Relaxed structures: I222 Ag2BaSnSe4(001) on P3221 SiO2(01-11)

2 cells of Ag2BaSnSe4(001) on 3 of SiO2(01-11), with [1-10] along [10-1-1]; the film is strained by −2.2% and −4.2% in the plane and +4.4% along its normal. The learned potential PET-MAD placed the film on the substrate, for up to three pairs of terminations. DFT then relaxed up to 6 Å on each side of the interface, with the rest of the substrate held and the rest of the film rigid, and the same atoms of each slab alone.

The interface (24 Ag, 12 Ba, 108 O, 48 Se, 54 Si and 12 Sn atoms), relaxed in r2SCAN+rVV10:
258
Lattice="7.311 6.8404 0 -7.311 6.8404 0 0 0 60.48" pbc="T T F"
O -1.329 5.478 7.754
O 3.545 5.478 7.754
O 1.108 12.318 7.754
O -3.066 3.472 8.553
O 1.808 3.472 8.553
O -0.629 10.313 8.553
Si -2.143 4.816 8.868
Si 2.731 4.816 8.868
Si 0.294 11.656 8.868
O -0.113 1.616 9.018
O -2.55 8.456 9.018
O 2.324 8.456 9.018
Si 1.31 2.265 9.438
Si -1.127 9.106 9.438
Si 3.747 9.106 9.438
O -5.008 7.83 9.566
O -0.134 7.83 9.566
O 4.74 7.83 9.566
O -3.228 5.864 9.657
O 1.646 5.864 9.657
Si -3.504 7.403 9.723
Si 1.37 7.403 9.723
Si 6.244 7.403 9.723
O -0.791 12.705 9.657
O -1.294 4.306 10.226
O 3.58 4.306 10.226
O 1.143 11.146 10.226
O 1.1 2.708 10.999
O -1.337 9.549 10.999
O 3.537 9.549 10.999
O -0.722 0.84 11.669
O -3.159 7.68 11.669
O 1.715 7.68 11.669
Si -1.28 4.703 11.757
Si 3.594 4.703 11.757
Si 1.157 11.543 11.757
O -5.162 5.973 12.041
O -0.288 5.973 12.041
O 4.586 5.973 12.041
Si 0.173 2.236 12.191
Si -2.264 9.077 12.191
Si 2.61 9.077 12.191
O -2.695 5.136 12.392
O 2.179 5.136 12.392
O -0.258 11.976 12.392
O -0.857 3.386 12.62
Si -3.714 6.329 12.611
Si 1.16 6.329 12.611
Si 6.034 6.329 12.611
O -3.294 10.226 12.62
O 1.58 10.226 12.62
O 1.107 1.922 13.446
O -1.33 8.762 13.446
O 3.544 8.762 13.446
O -3.767 6.646 14.187
O 1.107 6.646 14.187
O 5.981 6.646 14.187
Si 1.132 2.183 15.042
Si -1.305 9.024 15.042
Si 3.569 9.024 15.042
O -0.762 5.115 15.19
O 4.112 5.115 15.19
O 1.675 11.955 15.19
O -2.782 3.445 15.362
O 2.092 3.444 15.362
O -0.345 10.285 15.362
Si -4.701 6.402 15.477
Si 0.173 6.402 15.477
Si 5.047 6.402 15.477
O -0.345 2.519 15.592
O -2.782 9.36 15.592
O 2.092 9.36 15.592
O -5.636 7.689 15.765
O -0.762 7.689 15.765
O 4.112 7.689 15.765
Si -1.305 3.78 15.913
Si 3.569 3.78 15.913
Si 1.132 10.621 15.913
O -3.767 6.158 16.768
O 1.107 6.158 16.768
O 5.981 6.158 16.768
O -1.33 4.042 17.508
O 3.544 4.042 17.508
O 1.107 10.882 17.508
Si -3.742 6.419 18.363
Si 1.132 6.419 18.363
Si 6.006 6.419 18.363
O 1.675 2.51 18.512
O -0.762 9.351 18.512
O 4.112 9.351 18.512
O -0.345 0.84 18.684
O -2.782 7.68 18.684
O 2.092 7.68 18.684
Si -2.264 3.797 18.799
Si 2.61 3.797 18.799
Si 0.173 10.638 18.799
O -5.219 6.755 18.914
O -0.345 6.755 18.914
O 4.529 6.755 18.914
O -3.199 5.085 19.086
O 1.675 5.085 19.086
O -0.762 11.925 19.086
Si 1.132 1.176 19.234
Si -1.305 8.016 19.234
Si 3.569 8.016 19.234
O -1.33 3.553 20.089
O 3.544 3.553 20.089
O 1.107 10.393 20.089
O 1.107 1.437 20.83
O -1.33 8.277 20.83
O 3.544 8.277 20.83
Si -1.265 3.82 21.696
Si 3.57 3.792 21.696
Si 1.154 10.668 21.691
O -3.123 6.72 21.841
O 6.485 6.756 21.907
O 4.531 5.048 22.039
O -5.156 5.055 21.994
O -0.308 5.082 22.038
Si 0.181 1.163 22.114
O 1.75 6.71 22.056
Si -2.23 8.032 22.14
O 2.089 4.104 22.23
Si 2.641 8.052 22.164
O -2.738 4.134 22.271
O -0.312 11.024 22.256
O -0.691 2.492 22.413
O -3.205 9.292 22.403
O 1.656 9.308 22.391
Si -3.695 5.409 22.59
Si -1.318 12.233 22.63
Si 1.155 5.341 22.688
O -6.073 7.642 23.273
O -1.231 7.891 23.389
O 3.617 7.969 23.448
O 5.94 5.569 24.241
O -3.703 5.734 24.163
O 1.114 5.384 24.297
Si 1.18 1.116 24.846
Si -1.234 8.053 25.001
Si 3.615 8.14 25.049
O -0.358 1.49 25.148
O 1.801 11.018 25.101
O 2.07 2.416 25.165
O 3.923 4.164 25.174
O -0.272 9.313 25.41
Si 4.969 5.368 25.532
Si -4.545 5.465 25.533
O -2.74 8.432 25.462
O 4.605 9.352 25.479
O -0.743 6.643 25.58
Si 0.33 5.429 25.726
O -5.653 6.689 25.704
O 4.067 6.746 25.72
O 2.156 8.462 25.678
Si -3.812 9.59 25.826
O -0.575 4.055 25.908
Si 1.198 9.757 25.886
Si -1.179 2.581 26.003
O -3.704 5.337 26.845
O 1.304 5.582 26.989
O -1.77 11.949 26.978
Ag 0.079 12.885 27.89
Se -1.129 1.589 28.092
Se -4.099 9.479 28.104
Se 1.376 10.568 28.05
Se -1.342 7.68 28.27
Ba 3.51 5.946 28.451
Ag -0.036 5.521 28.79
Ba -3.794 6.014 29.226
Sn 0.721 2.978 29.303
Sn -0.154 9.3 29.664
Se -1.347 4.117 30.731
Se -1.519 11.064 30.831
Ag -0.028 13.08 30.807
Se 1.661 8.14 30.988
Se -5.728 8.16 31.033
Ag 0.091 6.126 31.551
Ag 3.814 9.662 32.118
Se -5.036 4.811 32.236
Se 2.29 4.772 32.275
Se -2.027 7.574 32.306
Se 5.262 7.61 32.267
Ag -3.523 9.593 32.276
Ba 0.099 2.785 33.739
Sn -3.556 6.21 33.742
Sn 3.755 6.21 33.742
Ba 0.099 9.625 33.739
Se -2.059 4.824 35.231
Se -5.053 7.591 35.235
Se 2.258 7.591 35.235
Ag -3.558 9.63 35.242
Ag 3.753 9.63 35.242
Se -2.059 11.665 35.231
Se -1.4 1.412 36.608
Se 1.598 4.16 36.605
Ag 0.103 6.209 36.585
Se -1.399 8.252 36.608
Se 1.598 11.001 36.605
Ag 0.103 13.049 36.585
Sn 0.099 2.79 38.101
Ba -3.556 6.205 38.098
Ba 3.755 6.205 38.098
Sn 0.099 9.63 38.101
Se -1.397 4.171 39.595
Ag 0.097 6.209 39.602
Se -5.715 8.245 39.59
Se 1.596 8.245 39.59
Se -1.397 11.011 39.595
Ag 0.097 13.05 39.602
Ag -3.553 9.629 40.944
Ag 3.758 9.629 40.944
Se -5.055 4.832 40.967
Se 2.256 4.832 40.967
Se -2.058 7.58 40.964
Se 5.253 7.58 40.964
Ba 0.099 2.785 42.457
Sn -3.556 6.21 42.46
Sn 3.755 6.21 42.46
Ba 0.099 9.625 42.457
Se -2.059 4.824 43.95
Se -2.059 11.665 43.95
Se -5.053 7.591 43.954
Se 2.258 7.591 43.954
Ag -3.558 9.63 43.961
Ag 3.753 9.63 43.961
Se -1.4 1.412 45.327
Se 1.598 4.16 45.323
Ag 0.103 6.209 45.304
Se -1.399 8.252 45.327
Se 1.598 11.001 45.323
Ag 0.103 13.049 45.304
Sn 0.099 2.79 46.82
Ba -3.556 6.205 46.816
Ba 3.755 6.205 46.816
Sn 0.099 9.63 46.82
Se -1.412 4.167 48.295
Ag 0.098 6.212 48.347
Se -5.698 8.253 48.292
Se 1.613 8.253 48.292
Se -1.412 11.008 48.295
Ag 0.098 13.053 48.347
Ag -3.551 9.632 49.608
Ag 3.76 9.632 49.608
Se -5.035 4.877 49.74
Se 2.276 4.877 49.74
Se -2.081 7.537 49.738
Se 5.23 7.537 49.738
Ba 0.098 2.783 51.001
Ba 0.098 9.624 51.001
Sn -3.556 6.209 51.351
Sn 3.755 6.209 51.351
Ag -3.56 9.626 52.588
Ag 3.751 9.626 52.588
Se -2.021 4.731 52.716
Se -5.092 7.677 52.729
Se 2.219 7.677 52.729
Se -2.021 11.572 52.716

The strained slab of I222 Ag2BaSnSe4(001) alone (24 Ag, 12 Ba, 48 Se and 12 Sn atoms), relaxed in r2SCAN+rVV10:
96
Lattice="7.311 6.8404 0 -7.311 6.8404 0 0 0 38.4" pbc="T T F"
Se 1.645 4.27 6.747
Se -1.427 8.158 6.749
Se 1.644 11.111 6.746
Se 5.884 8.159 6.752
Ag 0.11 6.214 6.913
Ag 0.11 13.056 6.914
Sn 0.114 2.791 8.113
Sn 0.113 9.631 8.111
Ba -3.542 6.205 8.467
Ba 3.769 6.207 8.467
Se -1.356 4.127 9.718
Se -5.723 8.293 9.71
Se 1.588 8.295 9.71
Se -1.358 10.966 9.716
Ag 0.111 6.215 9.888
Ag 0.11 13.053 9.888
Ag -3.543 9.632 11.091
Ag 3.77 9.633 11.089
Se -5.057 4.834 11.195
Se 2.255 4.834 11.195
Se -2.032 7.587 11.193
Se 5.279 7.587 11.193
Ba 0.115 2.783 12.66
Sn -3.54 6.208 12.664
Sn 3.771 6.208 12.664
Ba 0.115 9.623 12.66
Se -2.043 4.822 14.153
Se -5.037 7.589 14.157
Se 2.274 7.589 14.157
Ag -3.542 9.627 14.164
Ag 3.769 9.627 14.164
Se -2.043 11.663 14.153
Se -1.384 1.409 15.53
Se 1.614 4.158 15.527
Ag 0.119 6.207 15.507
Se -1.383 8.25 15.53
Se 1.614 10.998 15.527
Ag 0.119 13.047 15.507
Sn 0.115 2.788 17.023
Ba -3.54 6.203 17.02
Ba 3.771 6.203 17.02
Sn 0.115 9.628 17.023
Se -1.381 4.168 18.517
Ag 0.113 6.207 18.524
Se -5.699 8.242 18.512
Se 1.612 8.242 18.512
Se -1.381 11.009 18.517
Ag 0.113 13.047 18.524
Se -5.039 4.83 19.889
Se 2.272 4.83 19.889
Se -2.042 7.578 19.886
Se 5.269 7.578 19.886
Ag -3.537 9.627 19.866
Ag 3.774 9.627 19.866
Ba 0.115 2.783 21.379
Sn -3.54 6.208 21.382
Sn 3.771 6.208 21.382
Ba 0.115 9.623 21.379
Se -2.043 4.822 22.872
Se -5.037 7.589 22.876
Se 2.274 7.589 22.876
Ag -3.542 9.627 22.883
Ag 3.769 9.627 22.883
Se -2.043 11.663 22.872
Se -1.384 1.409 24.248
Se 1.614 4.158 24.245
Ag 0.119 6.207 24.226
Se -1.383 8.25 24.248
Se 1.614 10.998 24.245
Ag 0.119 13.047 24.226
Sn 0.115 2.788 25.742
Ba -3.54 6.203 25.738
Ba 3.771 6.203 25.738
Sn 0.115 9.628 25.742
Se -1.396 4.165 27.217
Se -5.682 8.251 27.213
Se 1.629 8.251 27.213
Se -1.396 11.005 27.217
Ag 0.114 6.21 27.269
Ag 0.114 13.05 27.269
Ag -3.535 9.63 28.53
Ag 3.776 9.63 28.53
Se -5.019 4.875 28.662
Se 2.292 4.875 28.662
Se -2.065 7.535 28.66
Se 5.246 7.535 28.66
Ba 0.114 2.781 29.923
Ba 0.114 9.622 29.923
Sn -3.54 6.206 30.273
Sn 3.771 6.206 30.273
Ag -3.544 9.624 31.51
Ag 3.767 9.624 31.51
Se -2.005 4.729 31.638
Se -2.005 11.569 31.638
Se -5.076 7.675 31.651
Se 2.235 7.675 31.651
